Relaxed structures from a DFT study of Sn at the coincidence interface of Cu(111) with C-terminated 3C-SiC(-1-1-1)

They can include metastable forms and reference structures, such as a clean host or a free molecule. Learned potentials proposed many of the starting structures, and made any amorphous part.

A periodic cell (C36Cu90Si36Sn), relaxed in r2SCAN with the first 31 atoms held:
163
Lattice="8.8487 2.1895 0 -6.3205 6.5684 0 0 0 24.6943" pbc="T T T"
C 0.001 0.001 20.831
C 5.888 1.471 20.833
C -2.095 2.19 20.832
C 0.859 2.926 20.833
C 3.794 3.65 20.831
C -1.263 5.11 20.837
C 1.683 5.849 20.832
C 4.634 6.554 20.833
C -3.376 7.291 20.832
Si -0.4 1.711 21.481
Si 2.542 2.426 21.503
Si 5.48 3.178 21.503
Si -2.523 3.886 21.495
Si 0.427 4.63 21.495
Si 3.36 5.346 21.503
Si -4.638 6.063 21.481
Si -1.692 6.813 21.495
Si 1.25 7.556 21.481
Cu 0.001 0.001 23.526
Cu -1.202 2.199 23.702
Cu 1.297 2.203 23.661
Cu 3.759 2.185 23.695
Cu 6.296 2.212 23.661
Cu 2.542 4.413 23.695
Cu 5.08 4.353 23.695
Cu -3.814 6.512 23.702
Cu 3.789 6.536 23.661
Cu 1.228 6.618 23.702
Cu -2.509 4.327 23.794
Cu 0.038 4.422 23.794
Cu -1.317 6.581 23.794
Cu 0.013 1.444 1.039
Cu -5.077 5.821 1.038
Cu 1.256 8.04 1.044
Cu 2.536 1.441 1.081
Cu 5.055 1.476 1.11
Cu -1.253 3.642 1.109
Cu 1.281 3.629 1.097
Cu 3.792 3.643 1.101
Cu 6.321 3.66 1.081
Cu -2.54 5.825 1.113
Cu -0.006 5.848 1.114
Cu 2.51 5.828 1.078
Cu 5.033 5.826 1.1
Cu 1.258 0.709 3.111
Cu -2.538 2.917 3.142
Cu 0.004 2.897 3.128
Cu 2.537 2.896 3.144
Cu 7.582 2.91 3.113
Cu -3.814 5.101 3.137
Cu 1.262 5.09 3.142
Cu 3.779 5.097 3.148
Cu -0.002 7.298 3.15
Cu 2.514 7.286 3.111
Cu 5.059 2.923 3.158
Cu -1.269 5.102 3.151
Cu -2.53 7.29 3.158
Cu -1.274 2.172 5.172
Cu 1.267 2.163 5.175
Cu 3.801 2.177 5.216
Cu 6.32 2.178 5.207
Cu -2.55 4.381 5.184
Cu -0.006 4.358 5.181
Cu 2.535 4.355 5.192
Cu 5.054 4.376 5.209
Cu 1.258 6.541 5.194
Cu -3.805 6.56 5.199
Cu -1.268 6.556 5.211
Cu 3.776 6.554 5.191
Cu 2.517 8.726 5.165
Cu -0.011 1.39 7.181
Cu 1.288 3.636 7.204
Cu -1.324 3.651 7.197
Cu -5.069 5.815 7.244
Cu 1.257 7.985 7.25
Cu 2.535 1.444 7.265
Cu 5.061 1.442 7.282
Cu 3.8 3.633 7.277
Cu 6.307 3.63 7.264
Cu -2.545 5.839 7.27
Cu -0.01 5.811 7.264
Cu 2.521 5.81 7.252
Cu 5.031 5.836 7.259
Cu 1.296 0.655 9.331
Cu 7.522 2.808 9.332
Sn -0.047 2.875 9.336
Cu -3.803 5.11 9.331
Cu 1.29 5.11 9.348
Cu 3.76 5.092 9.342
Cu 0.008 7.24 9.34
Cu 2.534 7.267 9.326
Cu -2.659 2.908 9.357
Cu 2.588 2.891 9.368
Cu 5.049 2.888 9.361
Cu -1.316 5.137 9.36
Cu -2.503 7.296 9.361
Cu 6.282 2.036 11.392
Cu -1.462 2.095 11.421
Cu 1.341 6.474 11.393
Cu -3.764 6.638 11.394
Cu 3.88 6.59 11.384
Cu 2.517 8.73 11.36
Cu 1.207 2.197 11.472
Cu 3.759 2.159 11.507
Cu -0.066 4.337 11.529
Cu 4.98 4.308 11.467
Cu -2.553 4.403 11.451
Cu 2.532 4.369 11.493
Cu -1.226 6.499 11.452
C 0.008 0.014 13.341
C 2.966 0.755 13.291
C -2.113 2.196 13.317
C 0.838 2.94 13.319
C 3.802 3.657 13.25
C -4.191 4.399 13.284
C -1.252 5.115 13.253
C 1.703 5.834 13.299
C -0.412 8.02 13.299
Si -0.421 1.71 13.904
Si 2.531 2.452 13.896
Si 5.484 3.157 13.889
Si -2.518 3.898 13.906
Si 0.435 4.64 13.925
Si 3.394 5.367 13.881
Si -4.625 6.1 13.886
Si -1.68 6.819 13.903
Si 1.28 7.547 13.888
C -0.419 1.713 15.809
C 2.537 2.445 15.797
C 5.479 3.164 15.794
C -2.519 3.903 15.802
C 0.424 4.632 15.812
C 3.383 5.357 15.788
C -4.622 6.092 15.798
C -1.678 6.813 15.801
C 1.271 7.542 15.8
Si 1.27 1.224 16.418
Si 4.218 1.95 16.421
Si 7.169 2.679 16.418
Si -0.837 3.412 16.431
Si 2.117 4.146 16.421
Si 5.065 4.869 16.418
Si -2.945 5.602 16.427
Si 0.007 6.335 16.43
Si 2.959 7.063 16.413
C 1.269 1.221 18.313
C 4.214 1.948 18.315
C 7.166 2.679 18.313
C -0.835 3.412 18.321
C 2.113 4.145 18.314
C 5.064 4.866 18.313
C -2.946 5.595 18.319
C 0.001 6.333 18.321
C 2.955 7.058 18.31
Si 0.004 0.003 18.93
Si 5.899 1.468 18.941
Si -2.097 2.193 18.94
Si 0.853 2.924 18.94
Si 3.797 3.653 18.939
Si -4.212 4.377 18.939
Si -1.26 5.113 18.948
Si 1.687 5.848 18.939
Si -3.37 7.297 18.94

A slab (C36Cu91Si36Sn, net moment 6.3 μB), relaxed in r2SCAN with the first 31 atoms held:
164
Lattice="8.8487 2.1895 0 -6.3205 6.5684 0 0 0 35.66" pbc="T T F"
C 0.001 0 13.914
C 5.888 1.47 13.917
C -2.095 2.189 13.915
C 0.859 2.925 13.917
C 3.794 3.649 13.915
C -1.263 5.109 13.92
C 1.683 5.848 13.915
C 4.634 6.553 13.917
C -3.376 7.29 13.915
Si -0.4 1.71 14.564
Si 2.542 2.425 14.586
Si 5.479 3.177 14.586
Si -2.523 3.885 14.578
Si 0.427 4.629 14.578
Si 3.36 5.345 14.586
Si -4.638 6.062 14.564
Si -1.692 6.812 14.578
Si 1.25 7.555 14.564
Cu 0.001 0 16.609
Cu 1.297 2.202 16.744
Cu 6.296 2.211 16.744
Cu 3.789 6.535 16.744
Cu -1.202 2.198 16.786
Cu 3.759 2.184 16.779
Cu 2.542 4.412 16.779
Cu 5.08 4.352 16.779
Cu -3.814 6.511 16.786
Cu 1.227 6.617 16.786
Cu -2.509 4.326 16.877
Cu 0.038 4.421 16.877
Cu -1.317 6.58 16.877
Sn 5.059 4.865 4.679
C 3.843 3.696 6.345
C 6.679 4.397 6.345
C 4.653 6.503 6.345
C 5.897 1.472 6.546
C 0.844 2.921 6.476
C -1.272 5.099 6.547
C 1.701 5.834 6.546
C -3.368 7.298 6.476
C 2.529 8.756 6.476
Si -0.475 1.719 6.848
Si 2.571 2.473 6.849
Si -4.619 6.026 6.848
Si 0.424 4.618 6.948
Si -1.689 6.812 6.948
Si 1.269 7.544 6.947
Si 5.474 3.184 7.005
Si -2.543 3.875 7.006
Si 3.396 5.345 7.005
C -0.432 1.707 8.83
C 2.538 2.442 8.831
C -4.63 6.069 8.83
C 5.478 3.163 8.911
C -2.527 3.89 8.912
C 0.424 4.621 8.892
C 3.376 5.351 8.911
C -1.687 6.812 8.892
C 1.267 7.543 8.891
Si 1.266 1.216 9.428
Si 4.206 1.949 9.492
Si 7.17 2.683 9.49
Si -0.839 3.398 9.492
Si 2.112 4.13 9.492
Si 5.059 4.864 9.522
Si -2.956 5.594 9.492
Si 0 6.326 9.498
Si 2.958 7.059 9.49
C 1.266 1.216 11.36
C 4.207 1.945 11.396
C 7.169 2.678 11.394
C -0.834 3.403 11.396
C 2.11 4.135 11.396
C 5.061 4.863 11.414
C -2.953 5.593 11.396
C -0.001 6.329 11.397
C 2.953 7.059 11.394
Si 0.006 0.004 12.003
Si 5.897 1.466 12.015
Si -2.097 2.19 12.021
Si 0.852 2.914 12.011
Si 3.792 3.647 12.021
Si -1.264 5.107 12.02
Si 1.685 5.843 12.015
Si 4.634 6.566 12.021
Si -3.377 7.294 12.011
Cu 0.018 1.448 18.831
Cu -5.07 5.824 18.831
Cu 1.263 8.042 18.832
Cu 2.539 1.444 18.869
Cu 5.059 1.476 18.89
Cu -1.25 3.642 18.9
Cu 1.283 3.633 18.889
Cu 3.793 3.645 18.887
Cu 6.326 3.659 18.869
Cu -2.536 5.824 18.9
Cu -0.003 5.847 18.901
Cu 2.515 5.833 18.87
Cu 5.039 5.825 18.888
Cu 1.262 0.715 20.914
Cu -2.532 2.913 20.943
Cu 0.009 2.902 20.936
Cu 2.535 2.902 20.943
Cu 5.059 2.92 20.945
Cu 7.589 2.914 20.916
Cu -3.806 5.097 20.935
Cu 1.264 5.097 20.945
Cu 3.781 5.098 20.943
Cu -2.526 7.29 20.944
Cu 0.003 7.301 20.939
Cu 2.521 7.294 20.916
Cu -1.265 5.099 20.952
Cu -1.267 2.174 22.995
Cu 1.262 2.168 22.996
Cu 3.793 2.174 23.004
Cu 6.321 2.18 22.997
Cu -2.537 4.366 23
Cu -0.005 4.361 23
Cu 2.521 4.359 23.004
Cu 5.05 4.368 23.004
Cu -3.8 6.553 22.995
Cu -1.265 6.556 23
Cu 1.26 6.555 22.995
Cu 3.78 6.554 22.997
Cu 2.524 8.743 22.991
Cu -0.007 1.442 25.062
Cu 2.522 1.443 25.064
Cu 5.052 1.444 25.064
Cu -1.274 3.632 25.063
Cu 1.254 3.63 25.064
Cu 3.784 3.633 25.066
Cu 6.313 3.635 25.063
Cu -5.065 5.822 25.062
Cu -2.536 5.824 25.064
Cu -0.007 5.821 25.063
Cu 2.518 5.821 25.063
Cu 5.046 5.825 25.063
Cu 1.258 8.012 25.062
Cu 1.254 0.706 27.119
Cu -2.541 2.897 27.12
Cu -0.013 2.894 27.121
Cu 2.516 2.896 27.121
Cu 5.045 2.896 27.12
Cu 7.573 2.896 27.119
Cu -3.802 5.087 27.121
Cu -1.275 5.085 27.122
Cu 1.253 5.084 27.121
Cu 3.781 5.087 27.12
Cu -2.537 7.276 27.121
Cu -0.009 7.274 27.121
Cu 2.517 7.275 27.119
Cu -1.277 2.164 29.162
Cu 1.252 2.165 29.162
Cu 3.78 2.165 29.162
Cu 6.308 2.163 29.161
Cu -2.54 4.354 29.163
Cu -0.012 4.353 29.164
Cu 2.517 4.354 29.163
Cu 5.044 4.354 29.162
Cu -3.803 6.545 29.162
Cu -1.275 6.543 29.164
Cu 1.254 6.542 29.163
Cu 3.782 6.545 29.162
Cu 2.517 8.733 29.161

A slab (C36Cu91Si36Sn, net moment 6.2 μB), relaxed in r2SCAN with the first 31 atoms held:
164
Lattice="8.8487 2.1895 0 -6.3205 6.5684 0 0 0 35.66" pbc="T T F"
C 0.001 0 13.914
C 5.888 1.47 13.917
C -2.095 2.189 13.915
C 0.859 2.925 13.917
C 3.794 3.649 13.915
C -1.263 5.109 13.92
C 1.683 5.848 13.915
C 4.634 6.553 13.917
C -3.376 7.29 13.915
Si -0.4 1.71 14.564
Si 2.542 2.425 14.586
Si 5.479 3.177 14.586
Si -2.523 3.885 14.578
Si 0.427 4.629 14.578
Si 3.36 5.345 14.586
Si -4.638 6.062 14.564
Si -1.692 6.812 14.578
Si 1.25 7.555 14.564
Cu 0.001 0 16.609
Cu 1.297 2.202 16.744
Cu 6.296 2.211 16.744
Cu 3.789 6.535 16.744
Cu -1.202 2.198 16.786
Cu 3.759 2.184 16.779
Cu 2.542 4.412 16.779
Cu 5.08 4.352 16.779
Cu -3.814 6.511 16.786
Cu 1.227 6.617 16.786
Cu -2.509 4.326 16.877
Cu 0.038 4.421 16.877
Cu -1.317 6.58 16.877
Sn 1.266 7.541 4.625
C 1.667 5.922 6.361
C -0.336 8.003 6.361
C 2.468 8.698 6.361
C 0.84 2.921 6.505
C 3.798 3.652 6.505
C -4.215 4.38 6.491
C 6.745 4.374 6.491
C -1.259 5.111 6.491
C -3.368 7.294 6.505
Si -0.418 1.654 6.894
Si 2.53 2.433 6.934
Si 5.501 3.118 6.894
Si -2.526 3.892 6.918
Si 0.451 4.663 6.895
Si 3.33 5.375 6.894
Si -4.682 6.085 6.894
Si -1.642 6.837 6.894
Si 1.266 7.541 7.161
C -0.419 1.696 8.859
C 2.53 2.434 8.882
C 5.482 3.155 8.859
C -2.525 3.891 8.867
C 0.428 4.629 8.86
C 3.368 5.355 8.859
C -4.64 6.082 8.859
C -1.678 6.815 8.86
C 1.266 7.541 8.998
Si 1.262 1.213 9.478
Si 4.219 1.944 9.48
Si 7.16 2.695 9.512
Si -0.832 3.404 9.465
Si 2.108 4.142 9.48
Si 5.054 4.859 9.464
Si -2.949 5.6 9.465
Si -0.014 6.312 9.515
Si 2.971 7.049 9.512
C 1.265 1.215 11.388
C 4.212 1.945 11.39
C 7.163 2.684 11.409
C -0.836 3.407 11.382
C 2.11 4.14 11.39
C 5.061 4.862 11.382
C -2.949 5.591 11.382
C -0.007 6.323 11.411
C 2.959 7.053 11.409
Si 0.004 0.002 12.009
Si 5.895 1.465 12.018
Si -2.101 2.197 12.014
Si 0.849 2.92 12.01
Si 3.795 3.65 12.01
Si -4.207 4.372 12.014
Si -1.267 5.104 12.02
Si 1.684 5.841 12.017
Si -3.371 7.292 12.009
Cu 0.017 1.449 18.831
Cu -5.07 5.825 18.831
Cu 1.263 8.043 18.831
Cu 2.539 1.445 18.87
Cu 5.059 1.477 18.89
Cu -1.25 3.643 18.9
Cu 1.283 3.635 18.89
Cu 3.793 3.646 18.888
Cu 6.326 3.659 18.87
Cu -2.536 5.825 18.9
Cu -0.003 5.848 18.901
Cu 2.515 5.834 18.87
Cu 5.039 5.826 18.889
Cu 1.262 0.717 20.915
Cu -2.532 2.914 20.943
Cu 0.008 2.903 20.936
Cu 2.535 2.903 20.944
Cu 5.059 2.922 20.945
Cu 7.589 2.916 20.916
Cu -3.806 5.099 20.936
Cu 1.263 5.099 20.945
Cu 3.781 5.099 20.944
Cu -2.527 7.292 20.944
Cu 0.002 7.303 20.939
Cu 2.521 7.295 20.916
Cu -1.265 5.101 20.952
Cu -1.267 2.176 22.995
Cu 1.262 2.171 22.997
Cu 3.793 2.176 23.005
Cu 6.321 2.183 22.997
Cu -2.538 4.369 23
Cu -0.005 4.363 23
Cu 2.52 4.362 23.005
Cu 5.049 4.371 23.004
Cu -3.8 6.555 22.996
Cu -1.266 6.559 23.001
Cu 1.259 6.558 22.996
Cu 3.779 6.556 22.997
Cu 2.523 8.745 22.991
Cu -0.008 1.445 25.062
Cu 2.522 1.445 25.065
Cu 5.052 1.446 25.065
Cu -1.274 3.635 25.064
Cu 1.254 3.632 25.065
Cu 3.784 3.636 25.066
Cu 6.312 3.637 25.064
Cu -5.065 5.825 25.062
Cu -2.536 5.827 25.064
Cu -0.008 5.824 25.064
Cu 2.518 5.824 25.064
Cu 5.046 5.828 25.064
Cu 1.257 8.015 25.063
Cu 1.254 0.708 27.12
Cu -2.542 2.899 27.121
Cu -0.014 2.897 27.121
Cu 2.516 2.899 27.121
Cu 5.045 2.898 27.121
Cu 7.573 2.899 27.12
Cu -3.803 5.09 27.122
Cu -1.275 5.087 27.122
Cu 1.252 5.086 27.122
Cu 3.78 5.089 27.121
Cu -2.537 7.278 27.122
Cu -0.009 7.276 27.122
Cu 2.517 7.277 27.12
Cu -1.278 2.166 29.163
Cu 1.251 2.167 29.163
Cu 3.78 2.167 29.163
Cu 6.308 2.165 29.163
Cu -2.54 4.357 29.164
Cu -0.012 4.355 29.165
Cu 2.516 4.356 29.163
Cu 5.043 4.356 29.163
Cu -3.803 6.547 29.163
Cu -1.275 6.545 29.165
Cu 1.253 6.544 29.164
Cu 3.781 6.547 29.163
Cu 2.516 8.735 29.162

A slab (C36Cu90Si36Sn, net moment 8.8 μB), relaxed in r2SCAN with the first 31 atoms held:
163
Lattice="8.8487 2.1895 0 -6.3205 6.5684 0 0 0 35.66" pbc="T T F"
C 0.001 0 13.914
C 5.888 1.47 13.917
C -2.095 2.189 13.915
C 0.859 2.925 13.917
C 3.794 3.649 13.915
C -1.263 5.109 13.92
C 1.683 5.848 13.915
C 4.634 6.553 13.917
C -3.376 7.29 13.915
Si -0.4 1.71 14.564
Si 2.542 2.425 14.586
Si 5.479 3.177 14.586
Si -2.523 3.885 14.578
Si 0.427 4.629 14.578
Si 3.36 5.345 14.586
Si -4.638 6.062 14.564
Si -1.692 6.812 14.578
Si 1.25 7.555 14.564
Cu 0.001 0 16.609
Cu 1.297 2.202 16.744
Cu 6.296 2.211 16.744
Cu 3.789 6.535 16.744
Cu -1.202 2.198 16.786
Cu 3.759 2.184 16.779
Cu 2.542 4.412 16.779
Cu 5.08 4.352 16.779
Cu -3.814 6.511 16.786
Cu 1.227 6.617 16.786
Cu -2.509 4.326 16.877
Cu 0.038 4.421 16.877
Cu -1.317 6.58 16.877
C 0.002 0 6.5
C 2.951 0.73 6.5
C -2.106 2.189 6.5
C 0.844 2.92 6.5
C 3.794 3.649 6.499
C -4.212 4.379 6.5
C -1.263 5.109 6.501
C 1.687 5.839 6.5
C -0.42 8.028 6.5
Si -0.42 1.703 6.935
Si 2.529 2.433 6.936
Si 5.479 3.162 6.936
Si -2.526 3.892 6.936
Si 0.423 4.623 6.936
Si 3.373 5.352 6.936
Si -4.633 6.082 6.936
Si -1.684 6.812 6.937
Si 1.266 7.541 6.936
C -0.42 1.703 8.88
C 2.529 2.434 8.88
C 5.479 3.161 8.88
C -2.526 3.891 8.881
C 0.423 4.624 8.881
C 3.374 5.352 8.88
C -4.633 6.082 8.88
C -1.685 6.811 8.881
C 1.265 7.541 8.88
Si 1.265 1.216 9.495
Si 4.213 1.946 9.496
Si 7.165 2.676 9.495
Si -0.84 3.406 9.497
Si 2.109 4.137 9.496
Si 5.059 4.864 9.496
Si -2.948 5.594 9.497
Si 0 6.326 9.497
Si 2.951 7.055 9.495
C 1.266 1.216 11.39
C 4.211 1.945 11.392
C 7.165 2.676 11.39
C -0.837 3.407 11.393
C 2.11 4.139 11.392
C 5.061 4.863 11.392
C -2.949 5.591 11.393
C -0.001 6.329 11.393
C 2.951 7.055 11.39
Si 0.001 0 12.015
Si 5.897 1.464 12.023
Si -2.1 2.19 12.023
Si 0.85 2.92 12.023
Si 3.794 3.649 12.023
Si -1.262 5.109 12.028
Si 1.684 5.843 12.022
Si 4.635 6.563 12.023
Si -3.372 7.293 12.023
Cu 0.016 1.451 18.832
Cu -5.07 5.826 18.832
Cu 1.261 8.045 18.832
Cu 2.539 1.446 18.871
Cu 5.058 1.479 18.888
Cu -1.251 3.644 18.9
Cu 1.282 3.634 18.889
Cu 3.792 3.647 18.887
Cu 6.324 3.662 18.872
Cu -2.536 5.825 18.9
Cu -0.004 5.849 18.901
Cu 2.514 5.834 18.872
Cu 5.037 5.827 18.888
Cu 1.263 0.719 20.915
Cu -2.533 2.917 20.944
Cu 0.009 2.906 20.938
Cu 2.535 2.907 20.946
Cu 5.056 2.923 20.947
Cu 7.587 2.918 20.916
Cu -3.807 5.1 20.936
Cu 1.262 5.099 20.945
Cu 3.781 5.1 20.946
Cu -2.526 7.293 20.944
Cu 0.001 7.304 20.939
Cu 2.52 7.296 20.916
Cu -1.266 5.103 20.954
Cu -1.268 2.178 22.994
Cu 1.262 2.172 22.997
Cu 3.79 2.176 23.009
Cu 6.319 2.185 22.997
Cu -2.54 4.37 23.002
Cu -0.006 4.364 23.002
Cu 2.52 4.365 23.008
Cu 5.05 4.371 23.008
Cu -3.801 6.555 22.995
Cu -1.267 6.56 23.004
Cu 1.258 6.559 22.995
Cu 3.778 6.556 22.996
Cu 2.522 8.746 22.988
Cu -0.007 1.444 25.061
Cu 2.517 1.441 25.069
Cu 5.052 1.447 25.067
Cu -1.275 3.634 25.065
Cu 1.252 3.631 25.066
Cu 3.782 3.636 25.068
Cu 6.317 3.637 25.069
Cu -5.068 5.824 25.061
Cu -2.538 5.827 25.065
Cu -0.008 5.824 25.066
Cu 2.514 5.829 25.069
Cu 5.044 5.829 25.065
Cu 1.256 8.016 25.062
Cu 1.238 0.704 27.136
Cu -2.544 2.899 27.122
Cu -0.019 2.894 27.12
Cu 2.51 2.895 27.117
Cu 5.049 2.9 27.116
Cu 7.583 2.893 27.135
Cu -3.808 5.098 27.121
Cu -1.277 5.089 27.119
Cu 1.253 5.09 27.122
Cu 3.776 5.097 27.116
Cu -2.542 7.282 27.123
Cu -0.005 7.278 27.122
Cu 2.516 7.295 27.137
Cu -1.302 2.201 29.177
Cu 1.264 2.206 29.176
Cu 3.777 2.173 29.153
Cu 6.261 2.162 29.175
Cu -2.536 4.357 29.157
Cu -0.018 4.362 29.157
Cu 2.518 4.353 29.153
Cu 5.035 4.355 29.153
Cu -3.768 6.549 29.178
Cu -1.283 6.54 29.157
Cu 1.231 6.51 29.178
Cu 3.803 6.514 29.175
Sn 2.51 8.736 29.794

A slab (C36Cu90Si36Sn, net moment 6.3 μB), relaxed in r2SCAN with the first 31 atoms held:
163
Lattice="8.8487 2.1895 0 -6.3205 6.5684 0 0 0 35.66" pbc="T T F"
C 0.001 0 13.914
C 5.888 1.47 13.917
C -2.095 2.189 13.915
C 0.859 2.925 13.917
C 3.794 3.649 13.915
C -1.263 5.109 13.92
C 1.683 5.848 13.915
C 4.634 6.553 13.917
C -3.376 7.29 13.915
Si -0.4 1.71 14.564
Si 2.542 2.425 14.586
Si 5.479 3.177 14.586
Si -2.523 3.885 14.578
Si 0.427 4.629 14.578
Si 3.36 5.345 14.586
Si -4.638 6.062 14.564
Si -1.692 6.812 14.578
Si 1.25 7.555 14.564
Cu 0.001 0 16.609
Cu 1.297 2.202 16.744
Cu 6.296 2.211 16.744
Cu 3.789 6.535 16.744
Cu -1.202 2.198 16.786
Cu 3.759 2.184 16.779
Cu 2.542 4.412 16.779
Cu 5.08 4.352 16.779
Cu -3.814 6.511 16.786
Cu 1.227 6.617 16.786
Cu -2.509 4.326 16.877
Cu 0.038 4.421 16.877
Cu -1.317 6.58 16.877
Sn 2.949 7.055 4.682
C 1.734 5.886 6.346
C 4.571 6.588 6.346
C 2.544 8.693 6.346
C 0.844 2.92 6.476
C 3.789 3.664 6.545
C 6.74 4.378 6.476
C -1.265 5.112 6.477
C -3.381 7.29 6.545
C -0.408 8.025 6.545
Si -0.408 1.649 6.849
Si -2.582 3.909 6.85
Si 2.524 2.436 6.947
Si 5.481 3.166 6.947
Si 0.462 4.663 6.85
Si -1.685 6.808 6.948
Si 3.366 5.376 7.005
Si -4.652 6.067 7.005
Si 1.286 7.536 7.005
C -0.418 1.692 8.83
C -2.539 3.896 8.831
C 0.431 4.633 8.831
C 2.526 2.435 8.891
C 5.479 3.164 8.891
C 3.372 5.355 8.911
C -4.636 6.081 8.91
C -1.686 6.81 8.892
C 1.266 7.542 8.91
Si -0.841 3.407 9.431
Si 1.256 1.218 9.489
Si 4.212 1.947 9.496
Si 7.17 2.681 9.489
Si 2.1 4.142 9.492
Si 5.062 4.872 9.492
Si -2.949 5.586 9.492
Si 0.003 6.32 9.492
Si 2.95 7.056 9.52
C 1.262 1.219 11.393
C 4.211 1.946 11.396
C 7.166 2.68 11.393
C -0.837 3.407 11.362
C 2.105 4.14 11.396
C 5.064 4.865 11.395
C -2.948 5.588 11.396
C -0.002 6.325 11.396
C 2.95 7.056 11.411
Si 0 0.003 12.013
Si 5.899 1.464 12.015
Si -2.096 2.195 12.011
Si 0.844 2.922 12.011
Si 3.793 3.651 12.015
Si -1.262 5.103 12.016
Si 1.681 5.842 12.02
Si 4.636 6.563 12.021
Si -3.374 7.292 12.014
Cu 0.017 1.451 18.831
Cu -5.071 5.826 18.831
Cu 1.262 8.045 18.831
Cu 2.538 1.446 18.871
Cu 5.058 1.477 18.89
Cu -1.251 3.643 18.899
Cu 1.282 3.636 18.889
Cu 3.792 3.647 18.888
Cu 6.325 3.66 18.871
Cu -2.536 5.826 18.9
Cu -0.003 5.849 18.9
Cu 2.515 5.835 18.871
Cu 5.038 5.827 18.889
Cu 1.258 0.718 20.915
Cu -2.533 2.915 20.943
Cu 0.007 2.904 20.935
Cu 2.532 2.905 20.945
Cu 5.057 2.922 20.946
Cu 7.588 2.916 20.917
Cu -3.808 5.101 20.935
Cu 1.262 5.101 20.945
Cu 3.78 5.101 20.945
Cu -2.53 7.293 20.944
Cu 0.001 7.304 20.938
Cu 2.52 7.298 20.916
Cu -1.267 5.102 20.951
Cu -1.268 2.177 22.995
Cu 1.258 2.174 22.998
Cu 3.789 2.179 23.006
Cu 6.32 2.183 22.998
Cu -2.54 4.37 22.998
Cu -0.006 4.367 22.996
Cu 2.518 4.366 23.005
Cu 5.049 4.373 23.006
Cu -3.806 6.558 22.996
Cu -1.269 6.562 22.997
Cu 1.259 6.564 22.995
Cu 3.779 6.561 22.998
Cu 2.521 8.749 22.999
Cu -0.01 1.444 25.072
Cu 2.512 1.444 25.062
Cu 5.048 1.446 25.062
Cu -1.274 3.636 25.056
Cu 1.25 3.636 25.062
Cu 3.781 3.638 25.063
Cu 6.316 3.634 25.062
Cu -5.07 5.828 25.072
Cu -2.541 5.827 25.057
Cu -0.01 5.829 25.057
Cu 2.516 5.833 25.062
Cu 5.046 5.83 25.062
Cu 1.257 8.018 25.073
Cu -2.543 2.898 27.107
Cu -0.015 2.892 27.119
Cu 2.515 2.898 27.11
Cu 5.045 2.904 27.11
Cu -3.812 5.095 27.119
Cu -1.277 5.09 27.107
Cu 1.253 5.092 27.107
Cu 3.775 5.093 27.11
Cu -2.544 7.282 27.108
Cu -0.005 7.284 27.12
Cu 1.232 0.7 27.155
Cu 7.591 2.89 27.155
Cu 2.515 7.303 27.155
Cu -1.291 2.193 29.13
Cu 1.261 2.193 29.131
Cu 6.281 2.169 29.131
Cu -3.781 6.549 29.13
Cu 1.236 6.528 29.13
Cu 3.792 6.529 29.131
Cu 3.769 2.171 29.158
Cu -2.545 4.366 29.158
Cu -0.018 4.354 29.158
Cu 2.518 4.368 29.158
Cu 5.045 4.353 29.158
Cu -1.271 6.549 29.158
